Relaxed structures: P63/mmc Ti(0001) on P63/mmc Pt2Si3(0001)

16 cells of Ti(0001) on 9 of Pt2Si3(0001), with [1-210] along [11-20]; the film is strained by −0.1% and −0.1% in the plane and +0.1% along its normal. The learned potential PET-MAD placed the film on the substrate, for up to three pairs of terminations. DFT then relaxed up to 6 Å on each side of the interface, with the rest of the substrate held and the rest of the film rigid, and the same atoms of each slab alone.

The interface (Pt36Si54Ti80), relaxed in r2SCAN+rVV10:
170
Lattice="11.7078 0 0 -5.8539 10.1392 0 0 0 34.56" pbc="T T F"
Si 1.959 1.148 6.66
Si 5.862 1.148 6.66
Si 9.764 1.148 6.66
Si 0.008 4.528 6.66
Si 3.911 4.528 6.66
Si 7.813 4.528 6.66
Si -1.943 7.907 6.66
Si 1.959 7.907 6.66
Si 5.862 7.907 6.66
Pt 0.008 2.274 7.336
Pt 3.911 2.274 7.336
Pt 7.814 2.274 7.336
Pt -1.943 5.654 7.336
Pt 1.96 5.654 7.336
Pt 5.862 5.654 7.336
Pt -3.894 9.034 7.336
Pt 0.008 9.034 7.336
Pt 3.911 9.034 7.336
Si 0.005 0.016 8.582
Si 3.907 0.016 8.582
Si 7.81 0.016 8.582
Si -1.946 3.395 8.582
Si 1.956 3.395 8.582
Si 5.859 3.395 8.582
Si -3.898 6.775 8.582
Si 0.005 6.775 8.582
Si 3.907 6.775 8.582
Pt -0.008 2.253 10.053
Pt 3.894 2.253 10.053
Pt 7.797 2.253 10.053
Pt -1.96 5.633 10.053
Pt 1.943 5.633 10.053
Pt 5.845 5.633 10.053
Pt -3.911 9.012 10.053
Pt -0.008 9.012 10.053
Pt 3.894 9.012 10.053
Si 1.944 1.127 10.918
Si 5.847 1.127 10.918
Si 9.749 1.127 10.918
Si -0.007 4.507 10.918
Si 3.895 4.507 10.918
Si 7.798 4.507 10.918
Si -1.959 7.887 10.918
Si 1.944 7.887 10.918
Si 5.847 7.887 10.918
Si 3.846 2.159 12.431
Si 5.819 5.546 12.444
Si -0.046 2.189 12.477
Si 7.792 2.178 12.486
Si -1.954 5.566 12.46
Si 1.923 5.574 12.46
Si -3.949 8.97 12.464
Si -0.014 8.994 12.481
Si 3.877 9.067 12.541
Pt 1.895 1.052 13.328
Pt 5.784 1.106 13.323
Pt 3.856 4.348 13.256
Pt 7.786 4.42 13.287
Pt -1.996 7.797 13.278
Pt 1.924 7.797 13.312
Pt 5.817 7.76 13.274
Pt -0.023 4.399 13.354
Pt 9.73 1.198 13.589
Si 3.917 0.252 14.718
Si 5.865 3.516 14.672
Si -3.936 6.958 14.683
Si 0.04 6.998 14.704
Si 1.924 3.581 14.805
Si 3.891 7.055 14.766
Si -0.027 0.361 15.008
Si -1.909 3.52 14.966
Si 8.037 0.401 15.201
Pt 3.956 4.849 15.849
Pt -1.877 8.236 15.931
Pt 5.837 8.244 15.941
Pt 7.805 4.804 15.951
Pt 2.068 1.42 16.062
Pt 5.942 1.454 16.059
Pt 0.051 4.931 16.064
Pt 2.032 8.238 16.053
Si -2.031 6.043 16.683
Si -3.836 9.169 16.701
Si -0.001 9.277 16.746
Pt 9.905 1.53 16.78
Si 3.995 2.636 16.838
Si 2.09 5.944 16.85
Si 5.838 5.941 16.828
Si 0.338 2.745 17.112
Si 7.742 2.704 17.096
Si 3.998 9.18 17.094
Ti 7.549 0.156 18.146
Ti 3.917 0.1 18.216
Ti 0.531 0.191 18.189
Ti -1.784 4.183 18.183
Ti -0.184 7.15 18.247
Ti 4.066 4.902 18.634
Ti -3.138 7.48 18.625
Ti 7.167 4.887 18.741
Ti 5.613 7.613 18.744
Ti 2.425 2.358 18.823
Ti 5.662 2.36 18.771
Ti 1.034 4.746 18.829
Ti 2.65 7.553 18.775
Ti -0.478 2.274 19.395
Ti 8.466 2.312 19.401
Ti 4.026 10.007 19.386
Ti -0.434 9.065 20.455
Ti -3.227 9.239 20.742
Ti -1.684 6.571 20.764
Ti 4.097 1.524 21.014
Ti 2.623 4.067 21.041
Ti 5.604 4.058 20.998
Ti 1.161 6.618 21.024
Ti 7.043 6.624 21.022
Ti 4.106 6.667 20.998
Ti 8.49 4.217 21.136
Ti 5.677 9.089 21.136
Ti 6.838 1.402 21.159
Ti 1.24 1.477 21.16
Ti -0.323 4.177 21.153
Ti 2.421 9.059 21.154
Ti 9.895 1.504 21.471
Ti -0.307 2.387 23.373
Ti 2.62 2.387 23.373
Ti 5.547 2.387 23.373
Ti 8.474 2.387 23.373
Ti -1.77 4.922 23.373
Ti 1.157 4.922 23.373
Ti 4.084 4.922 23.373
Ti 7.011 4.922 23.373
Ti -3.234 7.457 23.373
Ti -0.307 7.457 23.373
Ti 2.62 7.457 23.373
Ti 5.547 7.457 23.373
Ti -4.697 9.992 23.373
Ti -1.77 9.992 23.373
Ti 1.157 9.992 23.373
Ti 4.084 9.992 23.373
Ti 1.158 1.542 25.733
Ti 4.085 1.542 25.733
Ti 7.012 1.542 25.733
Ti 9.939 1.542 25.733
Ti -0.306 4.077 25.733
Ti 2.621 4.077 25.733
Ti 5.548 4.077 25.733
Ti 8.475 4.077 25.733
Ti -1.769 6.611 25.733
Ti 1.158 6.611 25.733
Ti 4.085 6.611 25.733
Ti 7.012 6.611 25.733
Ti -3.233 9.146 25.733
Ti -0.306 9.146 25.733
Ti 2.621 9.146 25.733
Ti 5.548 9.146 25.733
Ti -0.313 2.38 27.906
Ti 2.614 2.38 27.906
Ti 5.541 2.38 27.906
Ti 8.468 2.38 27.906
Ti -1.776 4.915 27.906
Ti 1.151 4.915 27.906
Ti 4.078 4.915 27.906
Ti 7.005 4.915 27.906
Ti -3.239 7.449 27.906
Ti -0.313 7.449 27.906
Ti 2.614 7.449 27.906
Ti 5.541 7.449 27.906
Ti -4.703 9.984 27.906
Ti -1.776 9.984 27.906
Ti 1.151 9.984 27.906
Ti 4.078 9.984 27.906

The strained slab of P63/mmc Ti(0001) alone (Ti80), relaxed in r2SCAN+rVV10:
80
Lattice="11.7078 0 0 -5.8539 10.1392 0 0 0 22.4" pbc="T T F"
Ti -0.237 2.49 6.684
Ti 2.692 2.492 6.69
Ti 5.617 2.489 6.689
Ti 8.543 2.491 6.688
Ti -1.701 5.023 6.691
Ti 1.228 5.024 6.69
Ti 4.154 5.024 6.687
Ti 7.081 5.025 6.688
Ti -3.164 7.56 6.688
Ti -0.236 7.559 6.687
Ti 2.689 7.559 6.688
Ti 5.618 7.561 6.688
Ti -4.628 10.093 6.689
Ti -1.701 10.093 6.688
Ti 1.225 10.093 6.688
Ti 4.153 10.093 6.69
Ti 1.234 1.641 8.835
Ti 4.162 1.638 8.837
Ti 7.091 1.639 8.836
Ti 10.018 1.642 8.835
Ti -0.227 4.173 8.836
Ti 2.701 4.176 8.838
Ti 5.626 4.175 8.836
Ti 8.551 4.174 8.838
Ti -1.691 6.71 8.836
Ti 1.234 6.709 8.837
Ti 4.162 6.71 8.835
Ti 7.089 6.709 8.836
Ti -3.156 9.245 8.837
Ti -0.229 9.244 8.837
Ti 2.698 9.244 8.837
Ti 5.626 9.244 8.838
Ti -0.223 2.482 11.202
Ti 2.704 2.482 11.202
Ti 5.631 2.482 11.202
Ti 8.558 2.482 11.202
Ti -1.687 5.016 11.202
Ti 1.24 5.016 11.202
Ti 4.167 5.016 11.202
Ti 7.094 5.016 11.202
Ti -3.15 7.551 11.202
Ti -0.223 7.551 11.202
Ti 2.704 7.551 11.202
Ti 5.631 7.551 11.202
Ti -4.614 10.086 11.202
Ti -1.687 10.086 11.202
Ti 1.24 10.086 11.202
Ti 4.167 10.086 11.202
Ti 1.241 1.636 13.563
Ti 4.168 1.636 13.563
Ti 7.095 1.636 13.563
Ti 10.022 1.636 13.563
Ti -0.222 4.171 13.563
Ti 2.705 4.171 13.563
Ti 5.632 4.171 13.563
Ti 8.559 4.171 13.563
Ti -1.686 6.706 13.563
Ti 1.241 6.706 13.563
Ti 4.168 6.706 13.563
Ti 7.095 6.706 13.563
Ti -3.149 9.241 13.563
Ti -0.222 9.241 13.563
Ti 2.705 9.241 13.563
Ti 5.632 9.241 13.563
Ti -0.229 2.474 15.735
Ti 2.698 2.474 15.735
Ti 5.625 2.474 15.735
Ti 8.552 2.474 15.735
Ti -1.692 5.009 15.735
Ti 1.235 5.009 15.735
Ti 4.162 5.009 15.735
Ti 7.088 5.009 15.735
Ti -3.156 7.544 15.735
Ti -0.229 7.544 15.735
Ti 2.698 7.544 15.735
Ti 5.625 7.544 15.735
Ti -4.619 10.079 15.735
Ti -1.692 10.079 15.735
Ti 1.235 10.079 15.735
Ti 4.162 10.079 15.735

The interface (Pt36Si54Ti80), relaxed in r2SCAN+rVV10:
170
Lattice="11.7078 0 0 -5.8539 10.1392 0 0 0 34.56" pbc="T T F"
Pt 1.941 1.131 6.71
Pt 5.843 1.131 6.71
Pt 9.746 1.131 6.71
Pt -0.01 4.511 6.71
Pt 3.892 4.511 6.71
Pt 7.795 4.511 6.71
Pt -1.962 7.891 6.71
Pt 1.941 7.891 6.71
Pt 5.844 7.891 6.71
Si -0.011 2.257 7.307
Si 3.892 2.257 7.307
Si 7.794 2.257 7.307
Si -1.962 5.636 7.307
Si 1.941 5.636 7.307
Si 5.843 5.636 7.307
Si -3.913 9.016 7.307
Si -0.011 9.016 7.307
Si 3.892 9.016 7.307
Si 1.944 1.134 9.042
Si 5.846 1.134 9.042
Si 9.749 1.134 9.042
Si -0.007 4.514 9.042
Si 3.895 4.514 9.042
Si 7.798 4.514 9.042
Si -1.959 7.894 9.042
Si 1.944 7.894 9.042
Si 5.846 7.894 9.042
Pt -0.008 2.261 9.789
Pt 3.895 2.261 9.789
Pt 7.798 2.261 9.789
Pt -1.959 5.641 9.789
Pt 1.944 5.641 9.789
Pt 5.846 5.641 9.789
Pt -3.91 9.021 9.789
Pt -0.008 9.021 9.789
Pt 3.895 9.021 9.789
Si 3.897 0.006 11.149
Si 7.799 0.006 11.149
Si 11.702 0.006 11.149
Si 1.945 3.386 11.149
Si 5.848 3.386 11.149
Si 9.751 3.386 11.149
Si -0.006 6.766 11.149
Si 3.897 6.766 11.149
Si 7.799 6.766 11.149
Pt -0.062 2.29 12.469
Pt 3.822 2.302 12.525
Pt 7.681 2.263 12.466
Pt -2.021 5.736 12.466
Pt -3.985 9.058 12.525
Pt 1.938 5.727 12.576
Pt 5.721 5.71 12.559
Pt -0.047 9.04 12.566
Pt 3.815 8.979 12.576
Si 7.723 4.555 13.246
Si 9.679 1.135 13.264
Si -0.045 4.571 13.264
Si 5.761 1.138 13.415
Si 1.888 1.164 13.385
Si -2.007 7.962 13.415
Si 3.833 4.521 13.493
Si 5.807 7.941 13.492
Si 1.909 7.912 13.582
Si -0.032 2.273 14.85
Si 7.74 2.257 14.846
Si -1.986 5.689 14.846
Si 3.881 2.234 14.932
Si -3.896 9.043 14.931
Si 5.78 5.677 14.998
Si 0.053 8.984 15.01
Si 1.976 5.662 15.052
Si 3.891 8.978 15.052
Pt 7.781 4.522 15.631
Pt 9.705 1.166 15.658
Pt -0.059 4.533 15.658
Pt 5.845 1.12 15.895
Pt 1.903 1.156 15.862
Pt -1.949 7.898 15.895
Pt 3.885 4.423 16.026
Pt 5.919 7.946 16.026
Pt 1.987 7.866 16.193
Si 9.697 3.415 16.712
Si 3.847 0.033 16.886
Si -0.142 0.266 16.893
Si 1.652 3.372 16.894
Si 6.091 3.373 16.913
Si -3.777 6.56 16.913
Si 7.905 0.214 16.962
Si -0.135 6.568 16.962
Si 4.106 6.645 16.996
Ti 3.855 2.244 17.93
Ti -3.918 9.06 17.931
Ti -0.104 9.074 17.95
Ti 9.7 1.617 18.605
Ti -0.453 4.312 18.605
Ti 8.063 4.359 18.585
Ti 1.12 1.607 18.814
Ti 6.597 1.663 18.81
Ti -2.043 6.976 18.809
Ti 5.087 4.5 18.943
Ti 6.451 6.864 18.943
Ti 2.377 4.324 19.081
Ti 5.246 9.297 19.078
Ti 0.856 6.879 19.212
Ti 2.277 9.338 19.212
Ti 3.621 6.919 19.332
Ti 3.719 0.106 20.031
Ti -0.586 2.592 20.994
Ti 5.181 2.595 21.041
Ti 8.171 2.599 21.003
Ti -2.067 5.144 21.003
Ti -3.559 7.734 21.042
Ti 0.944 0.12 21.148
Ti 2.318 2.501 21.15
Ti 6.758 5.11 21.113
Ti 6.524 0.149 21.151
Ti 9.644 0.169 21.184
Ti 0.774 5.084 21.185
Ti -0.77 7.794 21.152
Ti 3.779 5.122 21.282
Ti 5.256 7.686 21.28
Ti 2.222 7.73 21.382
Ti 0.826 1.776 23.433
Ti 3.752 1.776 23.433
Ti 6.679 1.776 23.433
Ti 9.606 1.776 23.433
Ti -0.638 4.311 23.433
Ti 2.289 4.311 23.433
Ti 5.216 4.311 23.433
Ti 8.143 4.311 23.433
Ti -2.101 6.846 23.433
Ti 0.826 6.846 23.433
Ti 3.753 6.846 23.433
Ti 6.679 6.846 23.433
Ti -3.565 9.381 23.433
Ti -0.638 9.381 23.433
Ti 2.289 9.381 23.433
Ti 5.216 9.381 23.433
Ti 0.826 0.085 25.794
Ti 3.753 0.085 25.794
Ti 6.679 0.085 25.794
Ti 9.606 0.085 25.794
Ti -0.638 2.62 25.794
Ti 2.289 2.62 25.794
Ti 5.216 2.62 25.794
Ti 8.143 2.62 25.794
Ti -2.101 5.155 25.794
Ti 0.826 5.155 25.794
Ti 3.752 5.155 25.794
Ti 6.679 5.155 25.794
Ti -3.565 7.69 25.794
Ti -0.638 7.69 25.794
Ti 2.289 7.69 25.794
Ti 5.216 7.69 25.794
Ti 0.816 1.778 27.967
Ti 3.743 1.778 27.967
Ti 6.67 1.778 27.967
Ti 9.597 1.778 27.967
Ti -0.647 4.312 27.967
Ti 2.28 4.312 27.967
Ti 5.207 4.312 27.967
Ti 8.133 4.312 27.967
Ti -2.111 6.847 27.967
Ti 0.816 6.847 27.967
Ti 3.743 6.847 27.967
Ti 6.67 6.847 27.967
Ti -3.574 9.382 27.967
Ti -0.647 9.382 27.967
Ti 2.28 9.382 27.967
Ti 5.207 9.382 27.967

The interface (Pt36Si54Ti80), relaxed in r2SCAN+rVV10:
170
Lattice="11.7078 0 0 -5.8539 10.1392 0 0 0 34.56" pbc="T T F"
Si 3.896 0.006 6.683
Si 7.799 0.006 6.683
Si 11.701 0.006 6.683
Si 1.945 3.385 6.683
Si 5.848 3.385 6.683
Si 9.75 3.385 6.683
Si -0.006 6.765 6.683
Si 3.896 6.765 6.683
Si 7.799 6.765 6.683
Pt -0.006 2.259 7.476
Pt 3.896 2.259 7.476
Pt 7.799 2.259 7.476
Pt -1.958 5.639 7.476
Pt 1.945 5.639 7.476
Pt 5.848 5.639 7.476
Pt -3.909 9.018 7.476
Pt -0.006 9.018 7.476
Pt 3.896 9.018 7.476
Si 1.945 1.131 8.423
Si 5.848 1.131 8.423
Si 9.75 1.131 8.423
Si -0.006 4.511 8.423
Si 3.897 4.511 8.423
Si 7.799 4.511 8.423
Si -1.957 7.891 8.423
Si 1.945 7.891 8.423
Si 5.848 7.891 8.423
Si 0.002 2.251 9.975
Si 3.905 2.251 9.975
Si 7.807 2.251 9.975
Si -1.949 5.631 9.975
Si 1.954 5.631 9.975
Si 5.856 5.631 9.975
Si -3.9 9.011 9.975
Si 0.002 9.011 9.975
Si 3.905 9.011 9.975
Pt 1.954 1.125 10.826
Pt 5.856 1.125 10.826
Pt 9.759 1.125 10.826
Pt 0.002 4.504 10.826
Pt 3.905 4.504 10.826
Pt 7.808 4.504 10.826
Pt -1.949 7.884 10.826
Pt 1.954 7.884 10.826
Pt 5.856 7.884 10.826
Si 5.837 3.332 12.208
Si 9.742 3.339 12.19
Si 1.955 3.355 12.234
Si 0.003 6.708 12.184
Si 3.913 6.743 12.166
Si 7.817 6.729 12.162
Si -1.94 10.109 12.191
Si 1.983 10.074 12.208
Si 0.046 0.004 12.271
Pt 5.899 0.983 13.522
Pt 3.888 4.489 13.527
Pt 7.757 4.457 13.493
Pt -1.951 7.832 13.518
Pt 5.893 7.866 13.479
Pt 2.022 1.125 13.597
Pt 9.796 1.084 13.562
Pt -0.033 4.35 13.561
Pt 1.939 7.707 13.573
Si 3.896 8.946 14.345
Si 4 2.239 14.423
Si 7.829 2.202 14.378
Si -1.958 5.558 14.391
Si 5.842 5.627 14.41
Si -3.893 9.008 14.432
Si 1.898 5.468 14.525
Si 0.026 8.885 14.458
Si 0.036 2.129 14.551
Si 7.788 4.498 15.909
Si 5.887 7.864 15.906
Si 5.958 0.934 15.976
Si 3.937 4.56 15.995
Si -1.975 7.855 15.956
Si -0.055 4.381 16.064
Si 1.938 7.681 16.081
Si 2.134 1.124 16.195
Si 9.751 1.077 16.164
Pt 3.915 8.872 16.701
Pt 4.233 2.341 16.809
Pt 7.722 2.293 16.761
Pt -2.043 5.639 16.799
Pt 5.915 5.671 16.831
Pt -3.91 8.923 16.846
Pt -0.031 8.885 16.872
Pt 0.071 2.133 16.98
Pt 1.934 5.43 16.979
Ti 4.228 0.078 18.382
Ti 1.97 10.038 18.471
Ti 2.579 2.688 18.663
Ti 0.409 7.196 18.717
Ti 3.291 7.331 18.721
Ti 9.25 2.391 18.79
Ti -0.856 4.744 18.845
Ti 7.71 4.865 18.753
Ti -2.485 7.442 18.785
Ti 6.203 7.47 18.805
Ti 4.753 10.041 18.811
Ti 6.096 2.324 18.854
Ti 4.605 4.719 18.859
Ti 1.696 0.011 19.042
Ti 0.141 2.298 19.44
Ti 1.822 5.045 19.44
Ti 0.186 9.25 20.754
Ti 4.588 1.491 20.971
Ti 7.631 1.487 21.037
Ti 9.154 4.041 21.043
Ti 4.664 6.554 21.031
Ti 7.68 6.591 21.017
Ti 3.181 9.107 20.995
Ti 6.241 4.092 21.066
Ti -1.078 6.57 21.058
Ti -2.584 9.065 21.101
Ti 6.115 9.15 21.129
Ti 3.421 4 21.243
Ti 1.794 6.838 21.245
Ti 10.394 1.387 21.273
Ti 1.878 1.544 21.263
Ti 0.247 4.107 21.357
Ti 0.313 2.374 23.44
Ti 3.24 2.374 23.44
Ti 6.167 2.374 23.44
Ti 9.094 2.374 23.44
Ti -1.15 4.909 23.44
Ti 1.777 4.909 23.44
Ti 4.704 4.909 23.44
Ti 7.631 4.909 23.44
Ti -2.614 7.444 23.44
Ti 0.313 7.444 23.44
Ti 3.24 7.444 23.44
Ti 6.167 7.444 23.44
Ti -4.077 9.979 23.44
Ti -1.15 9.979 23.44
Ti 1.777 9.979 23.44
Ti 4.704 9.979 23.44
Ti 1.778 1.529 25.8
Ti 4.705 1.529 25.8
Ti 7.631 1.529 25.8
Ti 10.559 1.529 25.8
Ti 0.314 4.064 25.8
Ti 3.241 4.064 25.8
Ti 6.168 4.064 25.8
Ti 9.095 4.064 25.8
Ti -1.149 6.598 25.8
Ti 1.778 6.598 25.8
Ti 4.705 6.598 25.8
Ti 7.632 6.598 25.8
Ti -2.613 9.133 25.8
Ti 0.314 9.133 25.8
Ti 3.241 9.133 25.8
Ti 6.168 9.133 25.8
Ti 0.307 2.367 27.973
Ti 3.234 2.367 27.973
Ti 6.161 2.367 27.973
Ti 9.088 2.367 27.973
Ti -1.156 4.902 27.973
Ti 1.771 4.902 27.973
Ti 4.698 4.902 27.973
Ti 7.625 4.902 27.973
Ti -2.62 7.436 27.973
Ti 0.307 7.436 27.973
Ti 3.234 7.436 27.973
Ti 6.161 7.436 27.973
Ti -4.083 9.971 27.973
Ti -1.156 9.971 27.973
Ti 1.771 9.971 27.973
Ti 4.698 9.971 27.973
